Relaxed structures: P6422 TaSi2(0001) on P3221 SiO2(10-10)

4 cells of TaSi2(0001) on 3 of SiO2(10-10), with [11-20] along [1-210]; the film is strained by +2.2% and −2.2% in the plane and +0.2% along its normal. The learned potential PET-MAD placed the film on the substrate, for up to three pairs of terminations. DFT then relaxed up to 6 Å on each side of the interface, with the rest of the substrate held and the rest of the film rigid, and the same atoms of each slab alone.

The interface (90 O, 93 Si and 24 Ta atoms), relaxed in r2SCAN+rVV10:
207
Lattice="4.874 0 0 0 16.1483 0 0 0 48" pbc="T T F"
O 4.473 4.505 7.106
O 4.473 9.888 7.106
O 4.473 15.271 7.106
Si 4.843 3.753 8.357
Si 4.843 9.136 8.357
Si 4.843 14.519 8.357
O 4.135 2.419 8.899
O 4.135 7.802 8.899
O 4.135 13.184 8.899
O 1.075 4.196 9.453
O 1.075 9.578 9.453
O 1.075 14.961 9.453
O 2.128 1.178 10.043
O 2.128 6.56 10.043
O 2.128 11.943 10.043
Si 3.595 1.794 10.288
Si 3.595 7.177 10.288
Si 3.595 12.559 10.288
Si 1.16 5.38 10.564
Si 1.16 10.763 10.564
Si 1.16 16.146 10.564
O 4.555 0.599 10.795
O 4.555 5.982 10.795
O 4.555 11.364 10.795
O 3.562 2.972 11.391
O 3.562 8.355 11.391
O 3.562 13.738 11.391
O 1.696 4.76 11.948
O 1.696 10.143 11.948
O 1.696 15.526 11.948
Si 2.619 3.579 12.551
Si 2.619 8.961 12.551
Si 2.619 14.344 12.551
O 1.676 2.396 13.115
O 1.676 7.778 13.115
O 1.676 13.161 13.115
O 3.544 4.193 13.716
O 3.544 9.575 13.716
O 3.544 14.958 13.716
O 4.529 1.19 14.284
O 4.529 6.573 14.284
O 4.529 11.956 14.284
Si 1.132 1.794 14.51
Si 1.132 7.177 14.51
Si 1.132 12.56 14.51
Si 3.569 0 14.81
Si 3.569 5.383 14.81
Si 3.569 10.765 14.81
O 2.092 0.604 15.036
O 2.092 5.987 15.036
O 2.092 11.37 15.036
O 1.107 2.984 15.604
O 1.107 8.367 15.604
O 1.107 13.75 15.604
O 4.112 4.779 16.202
O 4.112 10.161 16.202
O 4.112 15.544 16.202
Si 0.173 3.588 16.771
Si 0.173 8.971 16.771
Si 0.173 14.354 16.771
O 4.112 2.398 17.339
O 4.112 7.781 17.339
O 4.112 13.164 17.339
O 1.107 4.193 17.937
O 1.107 9.575 17.937
O 1.107 14.958 17.937
O 2.092 1.19 18.505
O 2.092 6.573 18.505
O 2.092 11.956 18.505
Si 3.569 1.794 18.731
Si 3.569 7.177 18.731
Si 3.569 12.56 18.731
Si 1.132 0 19.031
Si 1.132 5.383 19.031
Si 1.132 10.765 19.031
O 4.529 0.604 19.257
O 4.529 5.987 19.257
O 4.529 11.37 19.257
O 3.544 2.984 19.826
O 3.544 8.367 19.826
O 3.544 13.75 19.826
O 1.675 4.779 20.423
O 1.675 10.161 20.423
O 1.675 15.544 20.423
Si 2.61 3.588 20.992
Si 2.61 8.971 20.992
Si 2.61 14.354 20.992
O 1.675 2.398 21.56
O 1.675 7.781 21.56
O 1.675 13.164 21.56
O 3.544 4.193 22.158
O 3.544 9.575 22.158
O 3.544 14.958 22.158
O 4.529 1.19 22.726
O 4.529 6.573 22.726
O 4.529 11.956 22.726
Si 1.132 1.794 22.952
Si 1.132 7.177 22.952
Si 1.132 12.56 22.952
Si 3.569 5.386 23.246
Si 3.562 10.772 23.243
Si 3.574 16.142 23.261
O 2.096 0.604 23.476
O 2.094 5.992 23.484
O 2.08 11.355 23.469
O 1.112 13.735 24.05
O 1.112 2.986 24.061
O 1.088 8.358 24.062
O 4.148 4.819 24.631
O 4.081 10.157 24.643
O 4.116 15.509 24.642
Si 0.127 3.574 25.2
Si 0.121 8.957 25.202
Si 0.161 14.307 25.223
O 3.964 2.397 25.594
O 4.063 13.059 25.681
O 4.035 7.764 25.76
O 1.02 9.533 26.415
O 1.107 14.821 26.415
O 0.979 4.163 26.454
O 1.94 1.127 26.852
Si 3.445 1.685 26.948
O 2.008 11.905 27.008
Si 3.501 12.544 27.095
O 2.905 5.813 27.163
Si 3.898 7.087 27.215
O 4.383 0.459 27.374
Si 1.05 16.035 27.549
Si 1.456 5.188 27.608
Si 1.082 10.667 27.573
O 0.527 6.578 27.69
O 4.398 11.308 27.762
O 3.56 2.851 28.09
O 3.712 13.767 28.12
O 3.394 8.225 28.285
Si 1.309 9.977 29.782
Si 3.622 14.06 29.765
Si 1.411 4.397 29.868
Si 4.053 8.46 29.865
Ta 3.791 3.078 29.971
Si 3.811 0.283 30.148
Si 1.28 1.842 30.138
Ta 1.395 7.143 30.148
Si 1.551 12.569 30.113
Ta 1.339 15.333 30.139
Si 3.773 5.81 30.192
Ta 3.915 11.286 30.163
Ta 2.651 9.195 32.046
Si 2.655 3.854 32.246
Si 2.631 6.423 32.249
Si 0.212 7.919 32.218
Si 0.204 10.481 32.21
Si 2.609 11.972 32.237
Ta 0.104 13.254 32.183
Si 2.586 14.55 32.243
Ta 2.59 1.148 32.297
Si 0.143 2.438 32.26
Ta 0.253 5.158 32.255
Si 0.15 16.004 32.278
Si 1.312 0.48 34.443
Si 3.9 1.783 34.438
Ta 1.406 3.143 34.425
Si 3.776 4.507 34.416
Si 1.482 5.817 34.431
Ta 3.877 7.181 34.405
Si 1.38 8.559 34.377
Si 3.877 9.859 34.366
Ta 1.383 11.227 34.408
Si 3.77 12.59 34.416
Si 1.434 13.895 34.396
Ta 3.802 15.261 34.436
Si 3.892 0.473 36.615
Si 1.329 1.787 36.62
Ta 3.83 3.15 36.636
Si 1.455 4.51 36.615
Si 3.766 5.824 36.62
Ta 1.393 7.187 36.636
Si 3.892 8.547 36.615
Si 1.329 9.861 36.62
Ta 3.83 11.224 36.636
Si 1.455 12.584 36.615
Si 3.766 13.898 36.62
Ta 1.393 15.261 36.636
Ta 2.614 1.132 38.784
Si 0.178 2.419 38.784
Si 2.615 3.881 38.785
Ta 0.177 5.169 38.784
Si 2.615 6.456 38.784
Si 0.178 7.918 38.785
Ta 2.614 9.206 38.784
Si 0.178 10.493 38.784
Si 2.615 11.955 38.785
Ta 0.177 13.243 38.784
Si 2.615 14.53 38.784
Si 0.178 15.992 38.785
Ta 1.402 3.145 40.878
Ta 3.839 7.182 40.878
Ta 1.402 11.219 40.878
Ta 3.839 15.256 40.878
Si 1.352 0.401 40.988
Si 3.885 1.838 40.984
Si 3.789 4.438 40.988
Si 1.448 5.875 40.984
Si 1.352 8.475 40.988
Si 3.885 9.912 40.984
Si 3.789 12.512 40.988
Si 1.448 13.949 40.984

The strained slab of P6422 TaSi2(0001) alone (48 Si and 24 Ta atoms), relaxed in r2SCAN+rVV10:
72
Lattice="4.874 0 0 0 16.1483 0 0 0 24" pbc="T T F"
Si 3.611 0.329 6.434
Si 1.278 1.811 6.435
Si 1.167 4.349 6.434
Si 3.743 5.867 6.433
Si 3.636 8.404 6.437
Si 1.28 9.887 6.436
Si 1.182 12.422 6.438
Si 3.713 13.942 6.439
Ta 3.661 3.089 6.63
Ta 1.25 7.131 6.631
Ta 3.668 11.164 6.633
Ta 1.228 15.2 6.631
Ta 2.446 1.069 8.733
Si 0.008 2.336 8.692
Si 2.45 3.839 8.693
Ta 0.014 5.105 8.733
Si 2.454 6.372 8.694
Si 0.019 7.874 8.692
Ta 2.453 9.142 8.731
Si 0.014 10.41 8.693
Si 2.45 11.912 8.694
Ta 0.011 13.179 8.729
Si 2.446 14.448 8.693
Si 0.01 15.95 8.693
Si 1.161 0.409 10.891
Si 3.733 1.73 10.891
Ta 1.229 3.088 10.884
Si 3.601 4.446 10.891
Si 1.298 5.768 10.891
Ta 3.669 7.125 10.884
Si 1.165 8.485 10.891
Si 3.736 9.804 10.891
Ta 1.23 11.162 10.885
Si 3.601 12.521 10.89
Si 1.295 13.841 10.89
Ta 3.665 15.199 10.885
Si 3.729 0.412 13.089
Si 1.167 1.726 13.094
Ta 3.667 3.09 13.11
Si 1.292 4.449 13.089
Si 3.604 5.764 13.094
Ta 1.23 7.127 13.11
Si 3.729 8.487 13.089
Si 1.167 9.801 13.094
Ta 3.667 11.164 13.11
Si 1.292 12.524 13.089
Si 3.604 13.838 13.094
Ta 1.23 15.201 13.11
Ta 2.451 1.071 15.258
Si 0.015 2.358 15.258
Si 2.453 3.821 15.259
Ta 0.014 5.108 15.258
Si 2.452 6.396 15.258
Si 0.016 7.858 15.259
Ta 2.451 9.145 15.258
Si 0.015 10.433 15.258
Si 2.453 11.895 15.259
Ta 0.014 13.182 15.258
Si 2.452 14.47 15.258
Si 0.016 15.932 15.259
Ta 1.24 3.084 17.352
Ta 3.677 7.121 17.352
Ta 1.24 11.158 17.352
Ta 3.677 15.195 17.352
Si 1.189 0.341 17.462
Si 3.722 1.777 17.458
Si 3.626 4.378 17.462
Si 1.285 5.814 17.458
Si 1.189 8.415 17.462
Si 3.722 9.851 17.458
Si 3.626 12.452 17.462
Si 1.285 13.889 17.458

The interface (90 O, 93 Si and 24 Ta atoms), relaxed in r2SCAN+rVV10:
207
Lattice="4.874 0 0 0 16.1483 0 0 0 46.08" pbc="T T F"
O 0.984 3.945 6.566
O 0.984 9.328 6.566
O 0.984 14.711 6.566
O 2.753 0.761 6.804
O 2.753 6.143 6.804
O 2.753 11.526 6.804
Si 1.468 5.165 7.355
Si 1.468 10.547 7.355
Si 1.468 15.93 7.355
Si 3.839 1.584 7.573
Si 3.839 6.967 7.573
Si 3.839 12.349 7.573
O 0.406 1.032 7.662
O 0.406 6.415 7.662
O 0.406 11.797 7.662
O 3.558 2.802 8.517
O 3.558 8.185 8.517
O 3.558 13.568 8.517
O 1.97 4.863 8.92
O 1.97 10.246 8.92
O 1.97 15.629 8.92
Si 2.636 3.586 9.615
Si 2.636 8.969 9.615
Si 2.636 14.352 9.615
O 1.626 2.469 10.19
O 1.626 7.852 10.19
O 1.626 13.235 10.19
O 3.572 4.16 10.801
O 3.572 9.543 10.801
O 3.572 14.926 10.801
O 4.532 1.18 11.324
O 4.532 6.563 11.324
O 4.532 11.946 11.324
Si 1.129 1.802 11.569
Si 1.129 7.185 11.569
Si 1.129 12.568 11.569
Si 3.569 0 11.87
Si 3.569 5.383 11.87
Si 3.569 10.765 11.87
O 2.092 0.604 12.096
O 2.092 5.987 12.096
O 2.092 11.37 12.096
O 1.107 2.984 12.664
O 1.107 8.367 12.664
O 1.107 13.75 12.664
O 4.112 4.779 13.262
O 4.112 10.161 13.262
O 4.112 15.544 13.262
Si 0.173 3.588 13.831
Si 0.173 8.971 13.831
Si 0.173 14.354 13.831
O 4.112 2.398 14.399
O 4.112 7.781 14.399
O 4.112 13.164 14.399
O 1.107 4.193 14.997
O 1.107 9.575 14.997
O 1.107 14.958 14.997
O 2.092 1.19 15.565
O 2.092 6.573 15.565
O 2.092 11.956 15.565
Si 3.569 1.794 15.791
Si 3.569 7.177 15.791
Si 3.569 12.56 15.791
Si 1.132 0 16.091
Si 1.132 5.383 16.091
Si 1.132 10.765 16.091
O 4.529 0.604 16.317
O 4.529 5.987 16.317
O 4.529 11.37 16.317
O 3.544 2.984 16.885
O 3.544 8.367 16.885
O 3.544 13.75 16.885
O 1.675 4.779 17.483
O 1.675 10.161 17.483
O 1.675 15.544 17.483
Si 2.61 3.588 18.052
Si 2.61 8.971 18.052
Si 2.61 14.354 18.052
O 1.675 2.398 18.62
O 1.675 7.781 18.62
O 1.675 13.164 18.62
O 3.544 4.193 19.218
O 3.544 9.575 19.218
O 3.544 14.958 19.218
O 4.529 1.19 19.786
O 4.529 6.573 19.786
O 4.529 11.956 19.786
Si 1.132 1.794 20.012
Si 1.132 7.177 20.012
Si 1.132 12.56 20.012
Si 3.569 0 20.312
Si 3.569 5.383 20.312
Si 3.569 10.765 20.312
O 2.092 0.604 20.538
O 2.092 5.987 20.538
O 2.092 11.37 20.538
O 1.107 2.984 21.106
O 1.107 8.367 21.106
O 1.107 13.75 21.106
O 4.119 4.796 21.707
O 4.122 10.164 21.705
O 4.089 15.517 21.702
Si 0.153 3.576 22.257
Si 0.162 8.959 22.271
Si 0.137 14.31 22.267
O 4.06 2.393 22.761
O 4.084 7.756 22.784
O 4.095 13.08 22.796
O 1.061 14.901 23.442
O 1.057 4.151 23.463
O 1.031 9.498 23.522
O 2.017 1.201 23.831
O 2.074 6.554 23.892
O 2.1 11.807 24.009
Si 3.499 1.76 24.131
Si 3.538 7.159 24.171
Si 3.531 12.529 24.21
Si 1.09 0.02 24.448
Si 1.125 5.392 24.489
Si 1.08 10.714 24.595
O 4.465 0.581 24.651
O 4.529 6.014 24.753
O 4.501 11.366 24.808
O 3.406 13.782 25.202
O 3.478 2.934 25.255
O 3.448 8.352 25.272
O 1.725 15.707 25.844
O 1.782 4.869 25.868
O 1.54 10.058 26.046
Si 2.518 3.521 26.409
Si 2.446 14.338 26.413
Si 2.587 8.876 26.538
O 1.201 13.222 26.497
O 1.345 2.434 26.774
O 1.733 7.557 27.131
Si 0.542 13.055 28.01
Si 0.711 7.755 28.538
Si 3.584 9.382 28.548
Si 3.482 3.784 28.555
Ta 0.984 2.373 28.679
Si 3.445 11.89 28.711
Si 3.612 1.099 28.807
Si 0.849 5.185 28.773
Ta 3.268 6.499 28.813
Ta 1.007 10.597 28.846
Ta 3.382 14.566 28.836
Si 0.893 15.455 28.866
Ta 2.171 8.491 30.765
Ta 2.182 0.423 30.938
Si 4.642 1.696 30.944
Si 2.142 3.152 30.884
Si 2.136 5.696 30.905
Si 4.582 7.202 30.884
Si 4.645 9.782 30.907
Si 2.191 11.303 30.933
Ta 4.552 4.436 30.955
Ta 4.647 12.522 30.973
Si 2.202 13.816 30.959
Si 4.605 15.254 30.989
Si 0.899 1.064 33.117
Ta 3.383 2.432 33.097
Si 1.019 3.782 33.097
Si 3.303 5.113 33.108
Ta 0.917 6.469 33.08
Si 3.429 7.842 33.057
Si 0.931 9.138 33.061
Ta 3.434 10.514 33.096
Si 1.047 11.867 33.117
Si 3.357 13.191 33.11
Ta 0.979 14.549 33.137
Si 3.458 15.918 33.125
Si 3.459 1.075 35.302
Ta 0.96 2.434 35.323
Si 3.334 3.797 35.307
Si 1.022 5.112 35.302
Ta 3.397 6.471 35.323
Si 0.897 7.835 35.307
Si 3.459 9.149 35.302
Ta 0.96 10.509 35.323
Si 3.334 11.872 35.307
Si 1.022 13.186 35.302
Ta 3.397 14.546 35.323
Si 0.897 15.909 35.307
Ta 2.181 0.416 37.471
Si 4.62 1.703 37.472
Si 2.182 3.165 37.472
Ta 4.618 4.453 37.471
Si 2.183 5.74 37.472
Si 4.619 7.203 37.472
Ta 2.181 8.49 37.471
Si 4.62 9.777 37.472
Si 2.182 11.24 37.472
Ta 4.618 12.527 37.471
Si 2.183 13.815 37.472
Si 4.619 15.277 37.472
Ta 3.407 2.44 39.565
Ta 0.97 6.477 39.565
Ta 3.407 10.514 39.565
Ta 0.97 14.551 39.565
Si 0.919 1.146 39.675
Si 1.015 3.747 39.671
Si 3.356 5.183 39.675
Si 3.452 7.784 39.671
Si 0.919 9.22 39.675
Si 1.015 11.821 39.671
Si 3.356 13.258 39.675
Si 3.452 15.858 39.671
